Relaxed structures: Fm-3m NiSi2(111) on P6322 Ni3N(0001)

4 cells of NiSi2(111) on 3 of Ni3N(0001), with [1-10] along [1-100]; the film is strained by +4.2% and +4.2% in the plane and −2.5% along its normal. The learned potential PET-MAD placed the film on the substrate, for up to three pairs of terminations. DFT then relaxed up to 6 Å on each side of the interface, with the rest of the substrate held and the rest of the film rigid, and the same atoms of each slab alone.

The interface (18 N, 70 Ni and 32 Si atoms), relaxed in r2SCAN+rVV10:
120
Lattice="0 7.9161 0 -6.8555 -3.958 0 0 0 38.4" pbc="T T F"
N -6.853 -1.321 7.427
N -4.568 2.637 7.427
N -2.283 6.595 7.427
Ni -6.126 -2.639 8.318
Ni -3.786 -1.291 8.322
Ni -6.081 -0.029 8.318
Ni -1.51 -0.029 8.318
Ni -3.841 1.319 8.318
Ni -6.071 2.667 8.322
Ni -1.501 2.667 8.322
Ni -3.796 3.929 8.318
Ni -1.556 5.277 8.318
N -4.571 -2.637 9.354
N -2.286 1.321 9.354
N -0.001 5.279 9.354
Ni -5.31 -1.303 10.443
Ni -3.073 0.013 10.448
Ni -5.331 1.293 10.447
Ni -0.761 1.293 10.447
Ni -3.025 2.655 10.443
Ni -5.358 3.971 10.448
Ni -0.787 3.971 10.448
Ni -3.046 5.251 10.447
Ni -0.74 6.613 10.443
N -2.285 -1.318 11.488
N -4.57 2.64 11.488
N 0 2.64 11.488
Ni -6.107 -2.661 12.54
Ni -3.822 -1.297 12.54
Ni -6.068 0 12.54
Ni -1.497 0 12.54
Ni -3.822 1.297 12.54
Ni -6.107 2.661 12.54
Ni -1.536 2.661 12.54
Ni -3.783 3.958 12.54
Ni -1.536 5.255 12.54
N -4.57 -2.639 13.597
N -2.285 1.319 13.597
N 0 5.277 13.597
Ni -5.305 -1.291 14.645
Ni -5.323 1.301 14.644
Ni -0.751 1.279 14.639
Ni -3.042 2.655 14.641
Ni -5.354 3.956 14.643
Ni -0.802 3.966 14.644
Ni -3.066 -0.001 14.66
Ni -3.039 5.264 14.656
Ni -0.756 6.613 14.657
N -2.286 -1.317 15.726
N -4.573 2.638 15.697
N 0.001 2.638 15.666
Ni -6.095 -2.663 16.703
Ni -6.085 0.011 16.707
Ni -1.541 2.636 16.702
Ni -6.108 2.66 16.748
Ni -3.782 3.955 16.747
Ni -3.798 -1.323 16.799
Ni -1.527 -0.013 16.802
Ni -3.832 1.297 16.754
Ni -1.537 5.28 16.797
N -6.808 1.335 17.829
N -2.339 1.358 17.835
N -4.588 5.214 17.832
Ni -5.432 -1.325 18.729
Ni -0.718 1.396 18.725
Ni -0.718 3.867 18.724
Ni -5.273 1.275 18.864
Ni -3.048 2.732 18.857
Ni -5.409 3.913 18.86
Ni -3.046 0.042 18.963
Ni -3.092 5.275 18.965
Ni -0.742 6.566 18.959
Si -4.375 -1.266 20.603
Si -1.187 0.449 20.599
Si -4.565 2.625 20.609
Si -1.301 4.75 20.597
Ni -0.009 2.635 21.149
Ni -3.397 0.667 21.418
Ni -6.842 2.592 21.406
Ni -3.473 4.613 21.409
Si -5.751 -3.279 21.986
Si -5.707 0.615 21.985
Si -2.254 2.653 21.986
Si -2.28 6.588 22.114
Si -6.846 -1.312 23.499
Si -3.426 0.682 23.664
Si -6.828 2.649 23.657
Si -3.423 4.613 23.658
Ni -5.704 -3.252 24.346
Ni -2.24 2.664 24.348
Ni -2.264 -1.294 24.387
Ni -5.708 0.663 24.352
Si -4.55 2.666 25.048
Si -4.555 -1.288 25.067
Si -1.112 0.701 25.068
Si -1.115 4.642 25.068
Si -5.693 -3.273 26.689
Si -2.265 -1.294 26.689
Si -5.693 0.685 26.689
Si -2.265 2.664 26.689
Ni -4.551 -1.293 27.375
Ni -1.123 0.686 27.375
Ni -4.551 2.665 27.375
Ni -1.123 4.644 27.375
Si -6.836 -1.29 28.098
Si -3.409 0.688 28.098
Si -6.836 2.667 28.098
Si -3.409 4.647 28.098
Si -4.551 -1.298 29.731
Si -1.123 0.681 29.731
Si -4.551 2.66 29.731
Si -1.123 4.639 29.731
Ni -6.837 -1.298 30.377
Ni -3.409 0.681 30.377
Ni -6.837 2.66 30.377
Ni -3.409 4.639 30.377
Si -5.695 -3.274 31.084
Si -2.267 -1.295 31.084
Si -5.695 0.684 31.084
Si -2.267 2.663 31.084

The slab of P6322 Ni3N(0001) alone (18 N and 54 Ni atoms), relaxed in r2SCAN+rVV10:
72
Lattice="0 7.9161 0 -6.8555 -3.958 0 0 0 25.6" pbc="T T F"
N -6.853 -1.321 7.138
N -4.568 2.637 7.138
N -2.283 6.595 7.138
Ni -6.126 -2.639 8.03
Ni -3.786 -1.291 8.033
Ni -6.081 -0.029 8.029
Ni -1.51 -0.029 8.029
Ni -3.841 1.319 8.03
Ni -6.071 2.667 8.033
Ni -1.501 2.667 8.033
Ni -3.796 3.929 8.029
Ni -1.556 5.277 8.03
N -4.571 -2.637 9.066
N -2.286 1.321 9.066
N -0.001 5.279 9.066
Ni -5.31 -1.303 10.155
Ni -3.073 0.013 10.159
Ni -5.331 1.293 10.158
Ni -0.761 1.293 10.158
Ni -3.025 2.655 10.155
Ni -5.358 3.971 10.159
Ni -0.787 3.971 10.159
Ni -3.046 5.251 10.158
Ni -0.74 6.613 10.155
N -2.285 -1.318 11.199
N -4.57 2.64 11.199
N 0 2.64 11.199
Ni -6.107 -2.661 12.252
Ni -3.822 -1.297 12.252
Ni -6.068 0 12.252
Ni -1.497 0 12.252
Ni -3.822 1.297 12.252
Ni -6.107 2.661 12.252
Ni -1.536 2.661 12.252
Ni -3.783 3.958 12.252
Ni -1.536 5.255 12.252
N -4.57 -2.639 13.309
N -2.285 1.319 13.309
N 0 5.277 13.309
Ni -5.322 -1.301 14.357
Ni -3.068 0.005 14.364
Ni -5.327 1.298 14.36
Ni -0.757 1.298 14.36
Ni -3.036 2.657 14.357
Ni -5.353 3.964 14.364
Ni -0.783 3.963 14.364
Ni -3.042 5.256 14.36
Ni -0.751 6.615 14.357
N -2.286 -1.318 15.433
N -4.571 2.64 15.433
N -0.001 2.64 15.432
Ni -3.833 -1.321 16.45
Ni -6.118 2.637 16.45
Ni -1.548 2.636 16.45
Ni -6.086 -2.656 16.454
Ni -6.069 0.012 16.455
Ni -1.499 0.012 16.455
Ni -3.801 1.302 16.454
Ni -3.784 3.97 16.455
Ni -1.516 5.26 16.454
N -2.291 1.304 17.692
N -4.576 5.262 17.692
N -0.006 5.262 17.692
Ni -5.36 -1.255 18.477
Ni -3.106 -0.076 18.462
Ni -5.25 1.296 18.467
Ni -0.68 1.295 18.467
Ni -3.075 2.703 18.478
Ni -5.391 3.882 18.462
Ni -0.821 3.882 18.462
Ni -2.965 5.254 18.467
Ni -0.789 6.661 18.478

The strained slab of Fm-3m NiSi2(111) alone (16 Ni and 32 Si atoms), relaxed in r2SCAN+rVV10:
48
Lattice="0 7.9161 0 -6.8555 -3.958 0 0 0 24" pbc="T T F"
Si -4.556 -1.307 6.778
Si -1.128 0.672 6.778
Si -4.556 2.651 6.778
Si -1.128 4.63 6.778
Ni -6.843 -1.311 7.472
Ni -3.416 0.668 7.472
Ni -6.843 2.647 7.472
Ni -3.416 4.626 7.472
Si -5.697 -3.285 8.108
Si -2.27 -1.306 8.108
Si -5.697 0.673 8.108
Si -2.27 2.652 8.108
Si -6.847 -1.323 9.738
Si -3.42 0.656 9.738
Si -6.848 2.635 9.738
Si -3.42 4.614 9.738
Ni -5.698 -3.29 10.467
Ni -2.27 -1.311 10.467
Ni -5.698 0.668 10.467
Ni -2.27 2.647 10.467
Si -4.55 -1.301 11.195
Si -1.122 0.678 11.195
Si -4.55 2.657 11.195
Si -1.122 4.636 11.195
Si -5.702 0.656 12.809
Si -2.275 2.635 12.809
Si -5.702 4.614 12.809
Si -2.275 6.593 12.809
Ni -4.561 -1.322 13.495
Ni -1.133 0.657 13.495
Ni -4.561 2.636 13.495
Ni -1.133 4.615 13.495
Si -6.846 -1.32 14.218
Si -3.418 0.659 14.218
Si -6.846 2.638 14.218
Si -3.418 4.617 14.218
Si -4.56 -1.327 15.851
Si -1.133 0.652 15.851
Si -4.56 2.631 15.851
Si -1.133 4.61 15.851
Ni -6.847 -1.328 16.498
Ni -3.419 0.652 16.498
Ni -6.847 2.631 16.498
Ni -3.419 4.609 16.498
Si -5.704 0.655 17.204
Si -2.276 2.634 17.204
Si -5.704 4.613 17.204
Si -2.276 6.592 17.204

The interface (18 N, 70 Ni and 32 Si atoms), relaxed in r2SCAN+rVV10:
120
Lattice="0 7.9161 0 -6.8555 -3.958 0 0 0 38.4" pbc="T T F"
Ni -6.167 -2.657 7.689
Ni -3.786 -1.248 7.688
Ni -6.042 -0.057 7.692
Ni -1.472 -0.057 7.692
Ni -3.881 1.301 7.689
Ni -6.071 2.71 7.688
Ni -1.501 2.71 7.688
Ni -3.757 3.901 7.692
Ni -1.596 5.259 7.689
N -4.571 -2.639 8.518
N -2.286 1.319 8.518
N 0 5.277 8.518
Ni -5.32 -1.312 9.703
Ni -3.063 0.007 9.706
Ni -5.331 1.304 9.705
Ni -0.76 1.304 9.705
Ni -3.035 2.646 9.703
Ni -5.348 3.965 9.706
Ni -0.778 3.965 9.706
Ni -3.046 5.262 9.705
Ni -0.75 6.604 9.703
N -2.285 -1.319 10.742
N -4.571 2.639 10.742
N 0 2.639 10.742
Ni -6.106 -2.663 11.796
Ni -3.823 -1.297 11.794
Ni -6.068 0.001 11.794
Ni -1.498 0.001 11.794
Ni -3.821 1.295 11.796
Ni -6.108 2.661 11.794
Ni -1.538 2.661 11.794
Ni -3.783 3.959 11.794
Ni -1.536 5.254 11.796
N -4.57 -2.639 12.843
N -2.285 1.319 12.843
N 0 5.277 12.843
Ni -5.311 -1.288 13.898
Ni -3.054 -0.023 13.889
Ni -5.332 1.307 13.895
Ni -0.742 1.327 13.894
Ni -3.061 2.654 13.89
Ni -5.374 3.968 13.9
Ni -0.775 3.974 13.907
Ni -3.028 5.231 13.892
Ni -0.74 6.602 13.903
N -2.279 6.543 14.945
N -6.822 -1.287 14.963
N -4.615 2.658 14.953
Ni -1.483 -0.04 15.937
Ni -3.876 1.288 15.944
Ni -6.079 -2.64 16.021
Ni -3.826 -1.346 15.982
Ni -1.514 2.721 15.961
Ni -3.797 3.998 15.978
Ni -6.106 0.04 16.09
Ni -6.114 2.64 16.098
Ni -1.509 5.273 16.116
N -2.276 1.338 16.871
N -4.563 5.277 17.078
N -6.849 1.326 17.192
Ni -3.113 0.07 17.9
Ni -0.776 1.144 17.931
Ni -3.003 2.65 17.915
Ni -5.209 3.931 18.147
Ni -5.298 -1.239 18.166
Ni -3.135 5.445 18.331
Ni -5.42 1.371 18.439
Ni -0.816 6.487 18.366
Ni -0.928 3.977 18.609
N -0.048 2.384 19.013
N -2.342 -0.902 19.304
N -4.304 2.664 19.276
Si -3.939 -0.551 19.963
Si -3.221 3.846 19.98
Si -0.063 5.384 20.313
Si -0.066 1.535 20.514
Ni -1.129 -0.519 20.963
Ni -4.655 1.397 20.99
Ni -4.625 -2.475 21.07
Ni -1.271 3.525 21.145
Si -2.387 1.485 21.652
Si -5.748 3.434 21.694
Si -5.819 -0.491 21.776
Si -2.359 5.499 21.787
Si -1.23 -0.442 23.248
Si -4.644 -2.431 23.343
Si -4.63 1.533 23.273
Si -1.245 3.512 23.38
Ni -2.361 1.504 24.036
Ni -5.816 3.494 24.045
Ni -5.792 -0.455 24.067
Ni -2.372 5.482 24.09
Si -3.512 -0.467 24.759
Si -0.09 1.5 24.754
Si -3.518 3.474 24.755
Si -0.088 5.471 24.754
Si -5.795 -0.456 26.381
Si -2.367 1.523 26.381
Si -5.795 3.502 26.381
Si -2.367 5.481 26.381
Ni -3.511 -0.457 27.067
Ni -0.083 1.522 27.067
Ni -3.511 3.501 27.067
Ni -0.083 5.48 27.067
Si -4.656 -2.435 27.79
Si -1.228 -0.456 27.79
Si -4.656 1.523 27.79
Si -1.228 3.502 27.79
Si -3.507 -0.459 29.423
Si -0.079 1.52 29.423
Si -3.507 3.499 29.423
Si -0.079 5.478 29.423
Ni -4.649 -2.439 30.069
Ni -1.221 -0.46 30.069
Ni -4.649 1.519 30.069
Ni -1.221 3.498 30.069
Si -5.795 -0.459 30.776
Si -2.367 1.52 30.776
Si -5.795 3.499 30.776
Si -2.367 5.478 30.776

The slab of P6322 Ni3N(0001) alone (18 N and 54 Ni atoms), relaxed in r2SCAN+rVV10:
72
Lattice="0 7.9161 0 -6.8555 -3.958 0 0 0 25.6" pbc="T T F"
Ni -6.167 -2.657 7.135
Ni -3.786 -1.248 7.134
Ni -6.042 -0.057 7.138
Ni -1.472 -0.057 7.138
Ni -3.881 1.301 7.135
Ni -6.071 2.71 7.134
Ni -1.501 2.71 7.134
Ni -3.757 3.901 7.138
Ni -1.596 5.259 7.135
N -4.571 -2.639 7.964
N -2.286 1.319 7.964
N 0 5.277 7.964
Ni -5.32 -1.312 9.149
Ni -3.035 2.646 9.149
Ni -0.75 6.604 9.149
Ni -3.063 0.007 9.152
Ni -5.331 1.304 9.151
Ni -0.76 1.304 9.151
Ni -5.348 3.965 9.152
Ni -0.778 3.965 9.152
Ni -3.046 5.262 9.151
N -2.285 -1.319 10.188
N -4.571 2.639 10.188
N 0 2.639 10.188
Ni -6.106 -2.663 11.242
Ni -3.823 -1.297 11.241
Ni -6.068 0.001 11.24
Ni -1.498 0.001 11.24
Ni -3.821 1.295 11.242
Ni -6.108 2.661 11.241
Ni -1.538 2.661 11.241
Ni -3.783 3.959 11.24
Ni -1.536 5.254 11.242
N -4.57 -2.639 12.289
N -2.285 1.319 12.289
N 0 5.277 12.289
Ni -5.324 -1.298 13.341
Ni -5.321 1.3 13.344
Ni -0.751 1.3 13.344
Ni -3.039 2.66 13.341
Ni -3.036 5.258 13.344
Ni -0.754 6.618 13.341
Ni -3.063 0.001 13.351
Ni -5.348 3.959 13.351
Ni -0.778 3.959 13.351
N -4.57 2.638 14.402
N 0 2.638 14.402
N -2.285 6.596 14.402
Ni -6.101 -2.672 15.445
Ni -3.835 -1.3 15.438
Ni -6.058 0.008 15.448
Ni -1.487 0.008 15.448
Ni -3.816 1.286 15.445
Ni -6.12 2.658 15.438
Ni -1.55 2.658 15.438
Ni -3.773 3.966 15.448
Ni -1.531 5.244 15.445
N -6.854 1.316 16.514
N -2.284 1.316 16.514
N -4.569 5.274 16.514
Ni -5.354 -1.309 17.556
Ni -3.052 -0.031 17.553
Ni -5.309 1.322 17.556
Ni -0.739 1.322 17.556
Ni -3.069 2.649 17.556
Ni -5.337 3.927 17.553
Ni -0.767 3.927 17.553
Ni -3.024 5.28 17.556
Ni -0.784 6.607 17.556
N -4.573 2.635 18.425
N -0.003 2.635 18.425
N -2.288 6.593 18.425
